Relaxed structures from a DFT study of P substituting for Mo at the (112)[1-10] symmetric tilt grain boundary in C11b MoSi2

They can include metastable forms and reference structures, such as a clean host or a free molecule. Learned potentials proposed many of the starting structures, and made any amorphous part.

A bicrystal and its third vector (Mo55PSi112), relaxed in r2SCAN:
168
Lattice="9.056 0 0 4.528 9.0347 0 0 0 28.2763" pbc="T T T"
Mo 1.131 0.516 0
Mo 5.66 0.516 0
Mo 5.66 5.034 0
Mo 10.188 5.034 0
Si 3.396 4.014 1.13
Si 7.924 4.014 1.13
Si 7.924 8.531 1.13
Si 12.452 8.532 1.13
Si 5.66 2.734 1.342
Si 10.188 2.734 1.342
Si 5.66 7.251 1.343
Si 10.188 7.251 1.343
Mo 3.396 1.692 2.2
Mo 7.924 1.692 2.2
Mo 3.396 6.209 2.199
Mo 7.924 6.209 2.2
Si 1.132 0.558 2.746
Si 5.66 0.558 2.746
Si 5.66 5.075 2.745
Si 10.188 5.075 2.745
Si 3.396 3.955 3.556
Si 7.924 3.955 3.556
Si 7.924 8.472 3.556
Si 12.452 8.472 3.555
Mo 5.66 2.819 4.088
Mo 10.189 2.819 4.088
Mo 5.66 7.336 4.088
Mo 10.188 7.336 4.089
Si 3.396 1.699 4.742
Si 7.924 1.7 4.743
Si 3.396 6.217 4.742
Si 7.925 6.217 4.743
Si 1.132 0.55 5.413
Si 5.66 0.55 5.414
Si 5.661 5.067 5.41
Si 10.188 5.067 5.411
Mo 3.396 3.951 6.087
Mo 7.924 3.951 6.086
Mo 7.926 8.469 6.088
Mo 12.451 8.47 6.084
Si 5.659 2.83 6.701
Si 10.188 2.83 6.701
Si 5.66 7.348 6.7
Si 10.188 7.348 6.702
Si 3.395 1.682 7.397
Si 7.924 1.683 7.401
Si 3.396 6.203 7.389
Si 7.924 6.2 7.398
Mo 1.132 0.56 8.01
Mo 5.66 0.562 8.017
Mo 5.663 5.078 8.005
Mo 10.185 5.078 8.01
Si 3.399 3.969 8.701
Si 7.925 3.964 8.693
Si 7.923 8.485 8.693
Si 12.451 8.481 8.69
Si 5.659 2.81 9.339
Si 10.193 2.805 9.338
Si 5.662 7.33 9.352
Si 10.184 7.331 9.361
Mo 3.383 1.69 10.008
Mo 7.936 1.689 10.018
Mo 3.391 6.216 9.971
Mo 7.928 6.213 10.014
Si 10.196 5.067 10.544
Si 5.65 0.55 10.557
Si 1.129 0.551 10.556
Si 5.672 5.073 10.552
Si 3.427 4.006 11.375
Si 7.897 3.963 11.358
Si 7.912 8.467 11.364
Si 12.439 8.451 11.377
Mo 5.689 2.792 11.841
Mo 10.147 2.808 11.947
Mo 5.648 7.326 11.895
Mo 10.171 7.325 11.916
Si 3.486 1.808 12.723
Si 3.395 6.261 12.708
Si 7.89 1.753 12.777
Si 7.829 6.284 12.786
Si 1.095 0.462 12.992
Si 5.67 0.5 12.998
Si 5.552 4.965 13.031
Si 10.037 5.052 12.993
P 2.126 3.263 14.138
Mo 7.903 3.96 14.138
Mo 7.887 8.549 14.138
Mo 12.437 8.49 14.138
Si 5.549 4.965 15.246
Si 1.095 0.462 15.284
Si 5.67 0.5 15.278
Si 10.036 5.052 15.283
Si 7.89 1.754 15.499
Si 7.828 6.284 15.489
Si 3.486 1.808 15.553
Si 3.394 6.261 15.568
Mo 10.147 2.808 16.33
Mo 5.688 2.792 16.435
Mo 5.648 7.326 16.381
Mo 10.171 7.325 16.36
Si 3.426 4.006 16.902
Si 7.897 3.963 16.918
Si 7.912 8.467 16.912
Si 12.438 8.451 16.899
Si 5.65 0.55 17.719
Si 1.129 0.551 17.72
Si 5.672 5.073 17.724
Si 10.196 5.067 17.732
Mo 3.383 1.69 18.268
Mo 7.936 1.689 18.258
Mo 3.391 6.216 18.305
Mo 7.928 6.213 18.262
Si 5.659 2.81 18.937
Si 10.193 2.805 18.938
Si 5.662 7.33 18.925
Si 10.184 7.331 18.915
Si 3.399 3.969 19.575
Si 7.925 3.965 19.584
Si 7.923 8.485 19.583
Si 12.451 8.481 19.587
Mo 1.132 0.56 20.266
Mo 5.659 0.562 20.26
Mo 5.663 5.078 20.271
Mo 10.185 5.078 20.266
Si 3.395 1.682 20.879
Si 7.924 1.683 20.875
Si 3.396 6.203 20.887
Si 7.924 6.201 20.878
Si 5.659 2.83 21.575
Si 10.188 2.83 21.576
Si 5.66 7.348 21.576
Si 10.188 7.348 21.574
Mo 3.396 3.951 22.189
Mo 7.924 3.951 22.19
Mo 7.925 8.469 22.188
Mo 12.451 8.47 22.192
Si 1.132 0.55 22.863
Si 5.66 0.55 22.862
Si 5.661 5.067 22.866
Si 10.188 5.067 22.866
Si 3.396 1.699 23.534
Si 7.924 1.7 23.533
Si 3.396 6.217 23.534
Si 7.924 6.217 23.533
Mo 5.659 2.819 24.188
Mo 10.189 2.819 24.188
Mo 5.66 7.337 24.188
Mo 10.188 7.337 24.188
Si 3.396 3.955 24.72
Si 7.924 3.955 24.72
Si 7.924 8.472 24.72
Si 12.452 8.472 24.721
Si 1.132 0.558 25.53
Si 5.66 0.558 25.53
Si 5.66 5.075 25.531
Si 10.188 5.076 25.531
Mo 3.396 1.692 26.076
Mo 7.924 1.692 26.076
Mo 3.396 6.209 26.077
Mo 7.924 6.209 26.076
Si 5.66 2.734 26.934
Si 10.188 2.734 26.934
Si 5.66 7.251 26.934
Si 10.188 7.251 26.933
Si 3.396 4.014 27.146
Si 7.924 4.014 27.146
Si 7.924 8.531 27.146
Si 12.452 8.532 27.146

A bicrystal and its third vector (Mo27PSi56), relaxed in r2SCAN:
84
Lattice="4.528 4.5174 -0.0004 -4.528 4.5174 0.0001 -0.0015 -0.0007 28.3627" pbc="T T T"
Mo -3.391 5.042 0.002
Mo 1.137 5.042 0.001
Si -1.126 4.023 1.132
Si 3.402 4.024 1.132
Si 1.138 2.742 1.346
Si 1.138 7.26 1.345
Mo -1.126 1.701 2.201
Mo -1.126 6.218 2.201
Si -3.39 5.084 2.749
Si 1.139 5.084 2.748
Si -1.125 3.964 3.558
Si 3.403 3.964 3.559
Mo 1.139 2.828 4.089
Mo 1.139 7.346 4.089
Si -1.125 1.709 4.744
Si -1.125 6.227 4.745
Si -3.389 5.077 5.416
Si 1.139 5.077 5.415
Mo -1.124 3.962 6.086
Mo 3.402 3.961 6.089
Si 1.14 2.841 6.702
Si 1.139 7.359 6.703
Si -1.125 1.696 7.395
Si -1.124 6.208 7.399
Mo -3.391 5.086 8.008
Mo 1.141 5.089 8.015
Si -1.124 3.978 8.696
Si 3.405 3.98 8.708
Si 1.147 2.814 9.339
Si 1.135 7.338 9.343
Mo -1.115 1.711 9.995
Mo -1.138 6.215 10.008
Si -3.38 5.08 10.571
Si 1.133 5.068 10.562
Si -1.16 3.96 11.39
Si 3.421 3.995 11.378
Mo 1.15 7.312 11.849
Mo 1.098 2.814 11.953
Si -1.15 1.756 12.746
Si -1.111 6.286 12.715
Si 1.077 5.067 13.032
Si -3.55 4.939 13.056
P 2.122 3.207 14.184
Mo -1.166 3.992 14.184
Si -3.551 4.936 15.309
Si 1.068 5.064 15.334
Si -1.156 1.752 15.619
Si -1.118 6.281 15.652
Mo 1.091 2.81 16.412
Mo 1.144 7.307 16.517
Si -1.166 3.955 16.977
Si 3.414 3.99 16.987
Si -3.388 5.074 17.795
Si 1.127 5.063 17.804
Mo -1.122 1.705 18.371
Mo -1.145 6.209 18.358
Si 1.139 2.809 19.026
Si 1.127 7.332 19.023
Si -1.132 3.972 19.67
Si 3.397 3.974 19.658
Mo -3.399 5.08 20.358
Mo 1.134 5.083 20.351
Si -1.132 1.69 20.971
Si -1.132 6.202 20.967
Si 1.132 2.835 21.664
Si 1.131 7.353 21.663
Mo -1.131 3.956 22.28
Mo 3.395 3.955 22.277
Si -3.396 5.072 22.95
Si 1.132 5.071 22.95
Si -1.132 1.704 23.622
Si -1.131 6.221 23.621
Mo 1.132 2.823 24.277
Mo 1.133 7.341 24.276
Si -1.131 3.959 24.808
Si 3.397 3.959 24.806
Si -3.395 5.08 25.617
Si 1.133 5.08 25.617
Mo -1.131 1.697 26.166
Mo -1.131 6.214 26.165
Si 1.133 2.739 27.02
Si 1.133 7.257 27.02
Si -1.131 4.02 27.234
Si 3.397 4.02 27.233

A bicrystal and its third vector (Mo13PSi28), relaxed in r2SCAN:
42
Lattice="4.528 0 0 0 4.5174 0.0001 -0.0001 0.0005 28.5736" pbc="T T T"
Mo 1.152 0.527 0.001
Si 3.416 4.025 1.131
Si 1.152 2.744 1.344
Mo 3.416 1.703 2.199
Si 1.152 0.568 2.748
Si 3.416 3.965 3.557
Mo 1.152 2.828 4.088
Si 3.416 1.708 4.742
Si 1.152 0.561 5.418
Mo 3.416 3.961 6.085
Si 1.152 2.841 6.702
Si 3.416 1.693 7.39
Mo 1.15 0.569 8.012
Si 3.42 3.98 8.701
Si 1.156 2.816 9.336
Mo 3.412 1.704 9.981
Si 1.158 0.552 10.603
Si 3.395 3.978 11.374
Mo 1.134 2.782 11.923
Si 3.347 1.821 12.663
Si 0.688 0.446 13.117
P 2.212 3.263 14.287
Si 0.686 0.446 15.459
Si 3.347 1.822 15.91
Mo 1.133 2.782 16.652
Si 3.394 3.979 17.201
Si 1.158 0.552 17.972
Mo 3.411 1.705 18.593
Si 1.156 2.816 19.239
Si 3.419 3.98 19.874
Mo 1.15 0.57 20.562
Si 3.415 1.694 21.185
Si 1.152 2.841 21.873
Mo 3.416 3.961 22.49
Si 1.152 0.561 23.157
Si 3.416 1.709 23.833
Mo 1.152 2.829 24.487
Si 3.416 3.965 25.018
Si 1.152 0.569 25.826
Mo 3.416 1.703 26.376
Si 1.152 2.745 27.231
Si 3.416 4.026 27.443
